Relaxed point defects in MoN2 (P-6m2)

Each is one defect in a periodic cell, named by the atoms that it adds and removes. Nearby atoms may have rearranged, and its site needn't be the most stable one. Unless it was free, the lattice is the bulk crystal's, which may come from another functional.

O in place of one N atom (Mo24N47O, charge -1), relaxed in r2SCAN:
72
Lattice="5.8117 0 -7.7523 -2.9059 5.0331 -7.7523 2.9059 5.0331 7.7523" pbc="T T T"
Mo 0.013 5.035 -11.623
Mo 2.908 5.055 -11.569
Mo 4.352 7.538 -11.569
N 1.454 4.186 -10.367
N 4.355 4.189 -10.384
N 2.908 6.71 -10.268
N 1.445 4.192 -8.974
N 4.349 4.187 -8.991
N 2.908 6.708 -8.909
Mo 4.355 2.518 -7.805
Mo 1.451 2.514 -7.746
Mo -0.007 5.039 -7.744
Mo 2.908 5.024 -7.722
Mo 4.371 7.547 -7.722
Mo 1.453 7.553 -7.72
O 5.814 1.676 -6.812
N 2.924 1.686 -6.51
N -1.471 4.204 -6.511
N 1.444 4.192 -6.505
N 4.365 4.163 -6.502
N -0.029 6.72 -6.502
N 2.907 6.707 -6.488
N 5.817 6.699 -6.503
N 4.38 9.24 -6.501
N 2.932 1.689 -5.113
N -1.476 4.209 -5.113
N 1.448 4.197 -5.112
N 4.361 4.166 -5.106
N -0.02 6.721 -5.104
N 2.908 6.708 -5.102
N 5.81 6.701 -5.11
N 4.379 9.237 -5.104
N 5.82 1.675 -4.794
Mo 1.456 2.52 -3.889
Mo 0 5.037 -3.872
Mo 2.908 5.034 -3.868
Mo 5.817 5.021 -3.871
Mo 1.466 7.549 -3.869
Mo 4.36 7.542 -3.869
Mo 4.382 2.513 -3.816
N 0 1.673 -2.686
N 2.905 1.687 -2.632
N 1.452 4.195 -2.643
N 4.359 4.196 -2.614
N 7.275 4.188 -2.63
N 0.007 6.711 -2.614
N 2.909 6.709 -2.626
N 5.81 6.708 -2.643
N 1.464 9.227 -2.642
N 0.002 1.673 -1.32
N 1.448 9.215 -1.25
N 2.911 1.691 -1.239
N 1.466 4.193 -1.25
N 4.369 4.199 -1.22
N 7.276 4.18 -1.237
N 0.003 6.7 -1.219
N 2.908 6.707 -1.234
N 5.806 6.721 -1.249
Mo 1.468 2.526 -0.052
Mo 0.005 5.015 0.01
Mo 2.916 5.035 0.005
Mo 5.827 5.039 0.008
Mo 1.461 7.545 0.006
N 1.452 4.171 1.243
N 4.369 4.202 1.249
N 2.906 6.708 1.24
N 1.454 4.163 2.64
N 4.372 4.193 2.641
N 2.907 6.707 2.627
Mo 2.921 5.027 3.865
Mo 1.453 7.547 3.864
Mo 2.912 5.022 7.699

O in place of one N atom (Mo24N47O, atomic moments summing to 0.9 μB), relaxed in r2SCAN:
72
Lattice="5.8117 0 -7.7523 -2.9059 5.0331 -7.7523 2.9059 5.0331 7.7523" pbc="T T T"
Mo 0.009 5.035 -11.624
Mo 2.908 5.033 -11.58
Mo 4.363 7.546 -11.58
N 1.447 4.186 -10.37
N 4.361 4.185 -10.382
N 2.908 6.709 -10.303
N 1.445 4.193 -8.977
N 4.35 4.187 -8.99
N 2.908 6.708 -8.934
Mo 4.354 2.52 -7.79
Mo 1.454 2.514 -7.747
Mo -0.006 5.037 -7.744
Mo 2.908 5.028 -7.73
Mo 4.369 7.548 -7.73
Mo 1.457 7.552 -7.729
O 5.814 1.675 -6.745
N 2.918 1.682 -6.508
N -1.462 4.199 -6.507
N 1.446 4.193 -6.504
N 4.363 4.177 -6.502
N -0.014 6.715 -6.502
N 2.908 6.708 -6.493
N 5.816 6.701 -6.504
N 4.372 9.235 -6.501
N 2.921 1.681 -5.114
N -1.462 4.201 -5.113
N 1.452 4.195 -5.112
N 4.362 4.181 -5.108
N -0.009 6.711 -5.108
N 2.908 6.708 -5.106
N 5.811 6.704 -5.111
N 4.367 9.233 -5.108
N 5.817 1.673 -4.834
Mo 1.458 2.515 -3.885
Mo 0.002 5.035 -3.871
Mo 2.912 5.035 -3.869
Mo 5.817 5.025 -3.871
Mo 1.462 7.544 -3.869
Mo 4.36 7.548 -3.869
Mo 4.369 2.519 -3.827
N 0.001 1.675 -2.667
N 2.901 1.681 -2.63
N 1.456 4.192 -2.64
N 4.359 4.201 -2.617
N 7.274 4.196 -2.629
N 0.01 6.707 -2.617
N 2.908 6.709 -2.628
N 5.812 6.71 -2.641
N 1.456 9.224 -2.64
N 0.002 1.675 -1.294
N 2.908 1.688 -1.237
N 1.466 4.189 -1.247
N 4.367 4.199 -1.224
N 7.277 4.185 -1.237
N 0.003 6.7 -1.223
N 2.907 6.709 -1.236
N 5.81 6.721 -1.247
N 1.446 9.216 -1.248
Mo 1.467 2.523 -0.037
Mo 0.007 5.019 0.009
Mo 2.914 5.035 0.006
Mo 5.826 5.039 0.009
Mo 1.459 7.545 0.006
N 1.454 4.179 1.246
N 4.366 4.199 1.248
N 2.906 6.709 1.242
N 1.454 4.178 2.639
N 4.365 4.192 2.64
N 2.906 6.708 2.63
Mo 2.914 5.031 3.868
Mo 1.457 7.549 3.868
Mo 2.913 5.021 7.715

O in place of one N atom (Mo54N107O, charge +1), relaxed in r2SCAN:
162
Lattice="-5.8117 10.0662 -3.8761 11.6234 5.0331 0 8.7176 -5.0331 -7.7523" pbc="T T T"
N 4.361 4.187 -10.386
N 7.26 4.196 -10.388
N 10.168 4.195 -10.386
N 5.82 6.713 -10.386
N 8.721 6.711 -10.387
N 11.622 6.709 -10.387
N 14.528 6.707 -10.386
N 10.176 9.23 -10.388
N 13.075 9.22 -10.386
N 7.253 -0.847 -8.997
N 5.81 1.678 -8.994
N 8.716 1.673 -8.993
N 11.622 1.679 -8.993
N 14.529 1.68 -8.994
N 4.36 4.191 -8.995
N 7.263 4.194 -8.995
N 10.169 4.194 -8.994
N 13.074 4.195 -8.993
N 15.978 4.196 -8.994
N -0.004 6.713 -8.994
N 5.815 6.712 -8.994
N 8.719 6.711 -8.994
N 11.622 6.71 -8.994
N 14.527 6.71 -8.993
N 7.267 9.229 -8.994
N 10.171 9.229 -8.995
N 13.075 9.225 -8.994
N 2.906 6.711 -8.904
Mo 7.25 -2.508 -7.76
Mo 10.188 -2.509 -7.759
Mo 13.083 -2.515 -7.75
Mo 5.807 0.001 -7.751
Mo 8.718 -0.008 -7.751
Mo 11.629 0.002 -7.751
Mo 14.534 0.003 -7.752
Mo 17.444 0.004 -7.752
Mo 4.359 2.513 -7.752
Mo 7.265 2.514 -7.752
Mo 10.169 2.514 -7.752
Mo 13.076 2.516 -7.752
Mo 15.98 2.518 -7.751
Mo 5.813 5.033 -7.754
Mo 8.718 5.031 -7.752
Mo 11.623 5.032 -7.752
Mo 14.527 5.033 -7.752
Mo 7.269 7.549 -7.752
Mo 10.172 7.549 -7.753
Mo 13.075 7.547 -7.752
Mo 5.815 10.068 -7.753
Mo 8.719 10.067 -7.752
Mo 11.623 10.066 -7.754
Mo 2.908 5.027 -7.742
Mo 1.446 7.552 -7.742
Mo 4.365 7.552 -7.742
O 8.718 -3.355 -6.515
N 7.259 -0.834 -6.51
N 10.177 -0.833 -6.51
N 13.081 -0.836 -6.51
N 2.904 1.678 -6.51
N 5.811 1.679 -6.51
N 8.716 1.673 -6.512
N 11.623 1.68 -6.511
N 14.528 1.679 -6.51
N 17.429 1.681 -6.51
N 1.45 4.191 -6.509
N 4.362 4.191 -6.509
N 7.264 4.194 -6.511
N 10.169 4.193 -6.511
N 13.075 4.195 -6.51
N 15.978 4.196 -6.509
N -0.006 6.711 -6.508
N 2.905 6.712 -6.498
N 5.817 6.711 -6.509
N 8.719 6.71 -6.511
N 11.623 6.71 -6.511
N 1.45 9.232 -6.508
N 4.361 9.231 -6.509
N 7.266 9.228 -6.511
N 10.171 9.228 -6.511
N 5.811 11.743 -6.511
N 8.716 11.745 -6.511
N 4.355 -0.836 -5.116
N 7.261 -0.836 -5.118
N 10.172 -0.836 -5.119
N 2.904 1.679 -5.117
N 5.811 1.679 -5.118
N 8.716 1.677 -5.119
N 11.623 1.679 -5.119
N 14.528 1.679 -5.118
N 1.452 4.195 -5.116
N 4.36 4.195 -5.116
N 7.264 4.195 -5.118
N 10.17 4.194 -5.119
N 13.075 4.195 -5.118
N -0.003 6.711 -5.115
N 2.904 6.712 -5.108
N 5.812 6.711 -5.116
N 8.718 6.711 -5.119
N 11.623 6.711 -5.118
N -4.373 9.223 -5.121
N -1.458 9.23 -5.116
N 1.45 9.229 -5.116
N 4.358 9.227 -5.116
N 7.264 9.227 -5.119
N 10.17 9.228 -5.118
N 2.905 11.743 -5.119
N 5.811 11.741 -5.118
N 8.716 11.744 -5.118
Mo 4.357 -2.516 -3.875
Mo 2.905 0.001 -3.875
Mo 5.809 0.002 -3.875
Mo 8.718 -0.001 -3.878
Mo 1.452 2.516 -3.876
Mo 4.361 2.517 -3.876
Mo 7.266 2.517 -3.876
Mo 10.171 2.514 -3.877
Mo 13.075 2.515 -3.877
Mo -0.001 5.032 -3.875
Mo 2.908 5.033 -3.874
Mo 5.814 5.034 -3.875
Mo 8.719 5.032 -3.876
Mo 11.624 5.032 -3.876
Mo -1.455 7.549 -3.875
Mo 1.451 7.549 -3.873
Mo 4.359 7.549 -3.874
Mo 7.266 7.549 -3.877
Mo 10.172 7.549 -3.876
Mo -2.912 10.07 -3.875
Mo -0.002 10.067 -3.875
Mo 2.906 10.064 -3.876
Mo 5.813 10.064 -3.875
Mo 8.716 10.065 -3.877
Mo 1.457 12.584 -3.876
Mo 4.359 12.578 -3.875
Mo 7.264 12.577 -3.875
Mo 5.813 15.081 -3.882
N 4.355 -0.837 -2.633
N 2.905 1.683 -2.636
N 5.812 1.679 -2.635
N 8.718 1.677 -2.635
N -1.457 4.192 -2.637
N 1.455 4.192 -2.636
N 4.361 4.195 -2.634
N 7.267 4.195 -2.634
N 10.174 4.193 -2.637
N 13.072 4.193 -2.637
N -2.906 6.709 -2.635
N -0.002 6.709 -2.633
N 2.905 6.711 -2.633
N 5.813 6.712 -2.634
N 8.719 6.714 -2.637
N 11.623 6.711 -2.63
N 4.358 9.227 -2.634
N 7.264 9.226 -2.634
N 0 1.678 -1.237
N 2.904 1.693 -1.245
N 5.813 1.679 -1.242
N 1.464 4.187 -1.244
N 4.363 4.197 -1.241
N 7.27 4.198 -1.241
N 10.183 4.189 -1.245
N 8.72 6.726 -1.246

S in place of one N atom (Mo24N47S, charge +1), loosely relaxed in r2SCAN:
72
Lattice="5.8117 0 -7.7523 -2.9059 5.0331 -7.7523 2.9059 5.0331 7.7523" pbc="T T T"
Mo 0.012 5.035 -11.637
Mo 2.906 4.994 -11.577
N 1.448 4.178 -10.375
N 4.36 4.186 -10.388
N 2.904 6.71 -10.346
N 1.444 4.19 -8.985
N 4.353 4.225 -9.003
N 2.905 6.709 -8.969
Mo 4.292 2.552 -7.816
Mo 0.003 5.031 -7.754
Mo 2.901 5.041 -7.745
Mo 4.358 7.539 -7.746
Mo 1.467 7.552 -7.745
N 2.882 1.682 -6.518
N -1.446 4.171 -6.518
N 1.444 4.195 -6.513
N 4.341 4.209 -6.517
N 0.02 6.719 -6.516
N 2.905 6.71 -6.506
N 5.813 6.703 -6.513
N 4.354 9.205 -6.516
S 5.812 1.675 -6.45
N 2.903 1.685 -5.119
N -1.462 4.188 -5.12
N 1.444 4.198 -5.121
N 4.35 4.191 -5.119
N 0.002 6.718 -5.117
N 2.905 6.71 -5.118
N 5.809 6.702 -5.121
N 4.364 9.222 -5.118
N 5.812 1.677 -4.889
Mo 1.448 2.52 -3.886
Mo -0.004 5.04 -3.885
Mo 2.905 5.04 -3.881
Mo 5.813 5.023 -3.885
Mo 4.357 7.544 -3.881
Mo 1.465 7.55 -3.881
Mo 4.328 2.54 -3.823
Mo -1.416 7.567 -3.825
N -0.001 1.678 -2.66
N 1.446 4.209 -2.652
N 5.801 6.698 -2.652
N 1.469 9.226 -2.651
N 2.898 1.68 -2.636
N 4.346 4.207 -2.623
N 7.27 4.2 -2.636
N 0.015 6.716 -2.623
N 2.906 6.71 -2.638
N -0.002 1.677 -1.272
N 1.454 4.232 -1.263
N 5.775 6.695 -1.263
N 1.483 9.204 -1.263
N 2.934 1.666 -1.25
N 4.357 4.201 -1.232
N 7.24 4.172 -1.25
N 0.004 6.706 -1.233
N 2.904 6.71 -1.247
Mo 1.519 2.558 -0.063
Mo 0.006 9.99 -0.062
Mo 0.005 5.036 -0.003
Mo 2.912 5.046 -0.002
Mo 5.812 5.032 -0.003
Mo 1.466 7.539 -0.003
Mo 4.349 7.547 -0.003
N 1.469 4.213 1.234
N 4.362 4.2 1.24
N 2.905 6.711 1.239
N 1.461 4.19 2.633
N 4.366 4.197 2.631
N 2.905 6.711 2.627
Mo 2.916 5.038 3.867
Mo 1.455 7.541 3.867

Cl in place of one N atom (ClMo24N47, charge +2), loosely relaxed in r2SCAN:
72
Lattice="5.8117 0 -7.7523 -2.9059 5.0331 -7.7523 2.9059 5.0331 7.7523" pbc="T T T"
Mo 2.905 4.989 -11.568
N 1.442 4.177 -10.372
N 4.36 4.18 -10.388
N 2.904 6.711 -10.329
N 1.437 4.194 -8.982
N 4.343 4.212 -9.005
N 2.905 6.709 -8.956
Mo 4.292 2.554 -7.82
Mo -0.007 5.036 -7.754
Mo 2.897 5.04 -7.742
Mo 4.359 7.537 -7.743
Mo 1.469 7.556 -7.741
N 2.878 1.681 -6.52
N -1.443 4.168 -6.52
N 1.438 4.197 -6.514
N 4.341 4.213 -6.517
N 0.023 6.717 -6.516
N 2.906 6.71 -6.506
N 5.813 6.698 -6.514
N 4.351 9.204 -6.516
Cl 5.81 1.675 -6.44
N 2.905 1.685 -5.123
N -1.461 4.189 -5.123
N 1.443 4.199 -5.123
N 4.351 4.192 -5.121
N 0.002 6.717 -5.119
N 2.906 6.709 -5.12
N 5.808 6.7 -5.124
N 4.362 9.223 -5.12
N 5.814 1.675 -4.828
Mo 2.916 0.002 -3.885
Mo 1.45 2.518 -3.892
Mo -0.004 5.038 -3.886
Mo 2.907 5.041 -3.882
Mo 5.814 5.023 -3.885
Mo 1.466 7.546 -3.882
Mo 4.355 7.546 -3.882
Mo 4.326 2.543 -3.815
Mo -1.412 7.567 -3.816
N -0.001 1.678 -2.669
N 1.448 4.204 -2.655
N 5.804 6.701 -2.658
N 1.464 9.225 -2.656
N 2.893 1.684 -2.635
N 4.348 4.213 -2.619
N 7.277 4.205 -2.637
N 0.019 6.711 -2.62
N 2.906 6.71 -2.639
N -0.003 1.677 -1.286
N 2.926 1.681 -1.251
N 1.464 4.218 -1.268
N 7.259 4.171 -1.252
N 5.783 6.71 -1.27
N 1.465 9.202 -1.27
N 4.363 4.206 -1.229
N 0.004 6.699 -1.23
N 2.904 6.711 -1.25
Mo 1.516 2.557 -0.063
Mo 0.007 9.989 -0.065
Mo 0.005 5.027 -0.003
Mo 2.915 5.048 -0.003
Mo 5.821 5.037 -0.002
Mo 1.464 7.536 -0.004
Mo 4.349 7.55 -0.005
N 1.47 4.216 1.232
N 4.367 4.203 1.238
N 2.905 6.712 1.233
N 1.461 4.189 2.629
N 4.367 4.197 2.629
N 2.905 6.711 2.62
Mo 2.915 5.04 3.86
Mo 1.456 7.542 3.86

Cl in place of one N atom (ClMo24N47), loosely relaxed in r2SCAN:
72
Lattice="5.8117 0 -7.7523 -2.9059 5.0331 -7.7523 2.9059 5.0331 7.7523" pbc="T T T"
Mo 0.023 5.039 -11.635
Mo 2.916 5.038 -11.546
Mo 4.396 7.565 -11.524
N 1.45 4.18 -10.371
N 4.362 4.188 -10.393
N 2.908 6.719 -10.243
N 1.441 4.192 -8.979
N 4.346 4.213 -9.007
N 2.901 6.707 -8.893
Mo 4.29 2.546 -7.846
Mo -0.006 5.042 -7.755
Mo 2.902 5.031 -7.723
Mo 4.367 7.525 -7.726
Mo 1.454 7.559 -7.719
Cl 5.752 1.597 -6.523
N 2.886 1.692 -6.523
N -1.454 4.173 -6.532
N 1.438 4.193 -6.511
N 4.346 4.182 -6.513
N -0.004 6.725 -6.507
N 2.903 6.706 -6.49
N 5.82 6.689 -6.51
N 4.367 9.205 -6.521
N 2.934 1.697 -5.116
N -1.477 4.211 -5.124
N 1.445 4.2 -5.119
N 4.357 4.168 -5.109
N -0.017 6.725 -5.102
N 2.909 6.709 -5.11
N 5.812 6.699 -5.119
N 4.386 9.243 -5.115
N 5.853 1.731 -4.654
Mo 1.456 2.523 -3.892
Mo 0.003 5.041 -3.879
Mo 2.912 5.041 -3.876
Mo 5.815 5.025 -3.884
Mo 1.476 7.55 -3.878
Mo 4.36 7.546 -3.883
Mo 4.358 2.543 -3.779
N 0 1.678 -2.679
N 1.45 4.201 -2.652
N 5.8 6.706 -2.664
N 1.485 9.223 -2.665
N 2.894 1.683 -2.634
N 4.351 4.219 -2.61
N 7.275 4.208 -2.639
N 0.033 6.709 -2.608
N 2.912 6.711 -2.638
N -0.006 1.663 -1.307
N 1.467 4.209 -1.262
N 7.242 4.156 -1.256
N 5.774 6.713 -1.275
N 1.485 9.188 -1.281
N 2.923 1.683 -1.247
N 4.364 4.208 -1.219
N 0.012 6.687 -1.218
N 2.909 6.702 -1.247
Mo 1.506 2.546 -0.061
Mo 0.008 9.96 -0.124
Mo 0.006 5.005 0.006
Mo 2.92 5.042 0.007
Mo 5.826 5.042 -0.003
Mo 1.47 7.528 -0.002
Mo 4.337 7.545 0
N 1.466 4.189 1.241
N 4.375 4.209 1.244
N 2.907 6.708 1.241
N 1.462 4.168 2.643
N 4.382 4.2 2.634
N 2.91 6.713 2.626
Mo 2.93 5.038 3.858
Mo 1.456 7.551 3.857

Cl in place of one N atom (ClMo24N47, charge +1, atomic moments summing to 0.8 μB), loosely relaxed in r2SCAN:
72
Lattice="5.8117 0 -7.7523 -2.9059 5.0331 -7.7523 2.9059 5.0331 7.7523" pbc="T T T"
Mo 0.015 5.033 -11.638
Mo 2.909 4.998 -11.547
N 1.442 4.174 -10.368
N 4.368 4.178 -10.388
N 2.909 6.71 -10.284
N 1.438 4.192 -8.978
N 4.349 4.208 -9.004
N 2.908 6.707 -8.921
Mo 4.3 2.546 -7.843
Mo -0.008 5.034 -7.754
Mo 2.9 5.033 -7.733
Mo 4.364 7.535 -7.733
Mo 1.465 7.556 -7.731
N 2.889 1.686 -6.524
Cl 5.797 1.659 -6.477
N -1.453 4.173 -6.524
N 1.439 4.194 -6.513
N 4.346 4.194 -6.516
N 0.01 6.72 -6.514
N 2.907 6.707 -6.498
N 5.818 6.695 -6.513
N 4.365 9.209 -6.517
N 2.924 1.687 -5.123
N -1.469 4.199 -5.122
N 1.446 4.198 -5.122
N 4.358 4.178 -5.117
N -0.008 6.718 -5.113
N 2.909 6.707 -5.115
N 5.811 6.698 -5.122
N 4.374 9.231 -5.117
N 5.831 1.685 -4.713
Mo 1.455 2.516 -3.899
Mo -0.001 5.038 -3.885
Mo 2.911 5.037 -3.881
Mo 5.816 5.021 -3.885
Mo 1.471 7.544 -3.882
Mo 4.357 7.545 -3.882
Mo 4.338 2.541 -3.793
Mo -1.409 7.565 -3.79
N 0.002 1.676 -2.687
N 1.451 4.201 -2.658
N 5.805 6.702 -2.663
N 1.47 9.223 -2.662
N 2.892 1.68 -2.635
N 4.352 4.216 -2.615
N 7.279 4.208 -2.636
N 0.029 6.707 -2.613
N 2.91 6.708 -2.64
N 0.001 1.673 -1.311
N 2.925 1.68 -1.251
N 1.467 4.211 -1.27
N 7.26 4.169 -1.252
N 5.784 6.711 -1.274
N 1.468 9.199 -1.277
N 4.368 4.206 -1.224
N 0.01 6.695 -1.223
N 2.908 6.707 -1.25
Mo 1.513 2.552 -0.076
Mo 0.01 9.992 -0.09
Mo 0.008 5.02 0
Mo 2.918 5.043 -0.004
Mo 5.824 5.037 -0.002
Mo 1.468 7.534 -0.005
Mo 4.348 7.548 -0.006
N 1.47 4.2 1.232
N 4.371 4.205 1.24
N 2.908 6.709 1.231
N 1.46 4.175 2.632
N 4.372 4.196 2.63
N 2.908 6.71 2.616
Mo 2.918 5.038 3.855
Mo 1.459 7.544 3.854

F in place of one N atom (FMo24N47, charge +2), loosely relaxed in r2SCAN:
72
Lattice="5.8117 0 -7.7523 -2.9059 5.0331 -7.7523 2.9059 5.0331 7.7523" pbc="T T T"
Mo 2.904 5.025 -11.591
Mo 4.362 7.546 -11.589
N 1.429 4.182 -10.38
N 4.367 4.18 -10.395
N 2.906 6.711 -10.301
N 1.432 4.201 -8.987
N 4.337 4.188 -9.009
N 2.906 6.711 -8.939
Mo 4.317 2.543 -7.802
Mo -0.016 5.043 -7.751
Mo 2.9 5.036 -7.741
Mo 4.368 7.544 -7.742
Mo 1.459 7.557 -7.739
F 5.807 1.677 -6.688
N 2.902 1.685 -6.512
N -1.46 4.185 -6.51
N 1.44 4.198 -6.515
N 4.348 4.19 -6.507
N 0.001 6.718 -6.506
N 2.906 6.713 -6.502
N 5.814 6.697 -6.514
N 4.363 9.224 -6.506
N 2.901 1.673 -5.121
N -1.446 4.186 -5.119
N 1.454 4.195 -5.123
N 4.356 4.202 -5.115
N 0.008 6.703 -5.116
N 2.906 6.711 -5.117
N 5.811 6.706 -5.123
N 4.344 9.223 -5.116
N 5.816 1.671 -4.767
Mo 1.452 2.515 -3.889
Mo 0.007 5.028 -3.882
Mo 2.912 5.043 -3.881
Mo 5.813 5.037 -3.881
Mo 1.46 7.544 -3.881
Mo 4.355 7.547 -3.88
Mo 4.363 2.527 -3.836
N 5.807 6.716 -2.651
N 1.443 9.22 -2.65
N -0.001 1.678 -2.649
N 2.889 1.677 -2.642
N 1.461 4.192 -2.65
N 4.358 4.218 -2.626
N 7.273 4.21 -2.644
N 0.02 6.696 -2.628
N 2.904 6.711 -2.637
N -0.001 1.676 -1.268
N 2.905 1.697 -1.255
N 1.477 4.188 -1.261
N 7.284 4.18 -1.257
N 5.804 6.735 -1.262
N 1.431 9.208 -1.264
N 4.371 4.207 -1.234
N 0.002 6.689 -1.236
N 2.904 6.714 -1.248
Mo 1.498 2.545 -0.046
Mo 0.002 5.011 0.001
Mo 2.918 5.041 -0.002
Mo 5.833 5.047 0.002
Mo 1.459 7.543 -0.003
Mo 4.351 7.552 -0.005
Mo 0.005 10.014 -0.049
N 1.462 4.194 1.243
N 4.368 4.203 1.24
N 2.905 6.712 1.235
N 1.456 4.203 2.633
N 4.356 4.194 2.63
N 2.904 6.712 2.623
Mo 2.911 5.042 3.863
Mo 5.812 5.033 3.87
Mo 1.462 7.545 3.864

F in place of one N atom (FMo24N47), relaxed in r2SCAN:
72
Lattice="5.8117 0 -7.7523 -2.9059 5.0331 -7.7523 2.9059 5.0331 7.7523" pbc="T T T"
Mo 2.892 5.046 -11.578
Mo 4.342 7.534 -11.579
N 1.438 4.184 -10.376
N 4.339 4.184 -10.396
N 2.895 6.706 -10.282
N 1.423 4.194 -8.983
N 4.321 4.186 -9.008
N 2.895 6.705 -8.924
Mo 4.302 2.538 -7.821
Mo -0.029 5.041 -7.754
Mo 5.807 5.004 -7.754
Mo 2.891 5.026 -7.733
Mo 4.358 7.54 -7.734
Mo 1.449 7.553 -7.732
F 5.802 1.67 -6.785
N 2.9 1.687 -6.521
N -1.48 4.187 -6.519
N 1.423 4.193 -6.515
N 4.344 4.17 -6.514
N -0.029 6.721 -6.514
N 2.895 6.704 -6.499
N 5.805 6.686 -6.513
N 4.367 9.226 -6.512
N 2.916 1.688 -5.126
N -1.49 4.201 -5.124
N 1.432 4.193 -5.122
N 4.347 4.164 -5.119
N -0.031 6.72 -5.118
N 2.896 6.705 -5.114
N 5.798 6.694 -5.121
N 4.368 9.234 -5.119
N 5.805 1.672 -4.794
Mo 1.44 2.516 -3.895
Mo -0.014 5.035 -3.883
Mo 2.895 5.032 -3.88
Mo 5.806 5.016 -3.884
Mo 1.453 7.545 -3.881
Mo 4.348 7.54 -3.881
Mo 7.253 7.539 -3.894
Mo 4.366 2.513 -3.826
N -0.012 1.67 -2.669
N 1.443 4.193 -2.657
N 5.796 6.705 -2.657
N 1.452 9.221 -2.656
N 2.895 1.687 -2.645
N 4.349 4.195 -2.624
N 7.266 4.182 -2.644
N -0.004 6.706 -2.624
N 2.896 6.706 -2.639
N -0.011 1.668 -1.294
N 2.909 1.699 -1.256
N 1.469 4.191 -1.268
N 7.271 4.164 -1.256
N 5.788 6.728 -1.268
N 1.431 9.198 -1.27
N 4.363 4.201 -1.231
N -0.009 6.687 -1.23
N 2.895 6.705 -1.248
Mo 1.495 2.543 -0.069
Mo -0.004 10.003 -0.071
Mo 2.908 5.038 -0.005
Mo 5.824 5.04 -0.002
Mo 1.45 7.535 -0.005
Mo 4.341 7.547 -0.005
N 1.45 4.175 1.232
N 4.364 4.204 1.238
N 2.893 6.706 1.232
N 1.448 4.16 2.626
N 4.361 4.192 2.63
N 2.894 6.705 2.619
Mo 2.91 5.029 3.858
Mo 5.812 5.033 3.869

F in place of one N atom (FMo24N47, charge -2), loosely relaxed in r2SCAN:
72
Lattice="5.8117 0 -7.7523 -2.9059 5.0331 -7.7523 2.9059 5.0331 7.7523" pbc="T T T"
Mo 0.009 5.03 -11.627
Mo 2.904 5.044 -11.57
Mo 4.359 7.537 -11.572
N 1.452 4.184 -10.367
N 4.348 4.186 -10.384
N 2.912 6.709 -10.277
N 1.436 4.193 -8.977
N 4.351 4.198 -9.003
N 2.913 6.712 -8.92
Mo 4.229 2.506 -7.828
Mo -0.017 5.051 -7.75
Mo 2.912 5.03 -7.733
Mo 1.466 7.54 -7.728
Mo 4.37 7.555 -7.729
F 5.806 1.755 -6.793
N 2.896 1.685 -6.493
N -1.472 4.2 -6.513
N 1.434 4.192 -6.514
N 4.36 4.166 -6.52
N -0.007 6.725 -6.494
N 2.909 6.709 -6.497
N 5.815 6.692 -6.516
N 4.374 9.242 -6.501
N 2.911 1.689 -5.101
N -1.478 4.208 -5.121
N 1.442 4.198 -5.123
N 4.358 4.161 -5.128
N -0.007 6.718 -5.101
N 2.904 6.709 -5.113
N 5.806 6.7 -5.126
N 4.38 9.24 -5.115
N 5.826 1.662 -4.794
Mo 1.445 2.522 -3.886
Mo -0.001 5.035 -3.878
Mo 2.906 5.029 -3.88
Mo 5.809 5.019 -3.886
Mo 1.461 7.547 -3.872
Mo 4.353 7.545 -3.884
Mo 4.383 2.511 -3.827
N -0.009 1.681 -2.658
N 5.782 6.708 -2.674
N 2.918 1.682 -2.65
N 1.451 4.207 -2.65
N 4.356 4.192 -2.618
N 7.276 4.189 -2.638
N 0.008 6.708 -2.611
N 2.905 6.706 -2.633
N 1.461 9.228 -2.643
N -0.013 1.708 -1.29
N 2.943 1.697 -1.267
N 1.473 4.213 -1.272
N 7.277 4.182 -1.251
N 5.76 6.722 -1.293
N 1.437 9.217 -1.259
N 4.371 4.2 -1.226
N 0.002 6.694 -1.22
N 2.9 6.705 -1.244
Mo 1.567 2.548 -0.065
Mo 0.007 10.032 -0.054
Mo 0.018 4.996 -0.002
Mo 2.902 5.033 -0.004
Mo 5.837 5.065 -0.003
Mo 1.459 7.547 0.001
Mo 4.346 7.533 -0.001
N 1.464 4.186 1.245
N 4.376 4.204 1.24
N 2.898 6.705 1.236
N 1.455 4.168 2.634
N 4.369 4.195 2.629
N 2.904 6.707 2.62
Mo 2.92 5.034 3.867
Mo 1.449 7.543 3.858
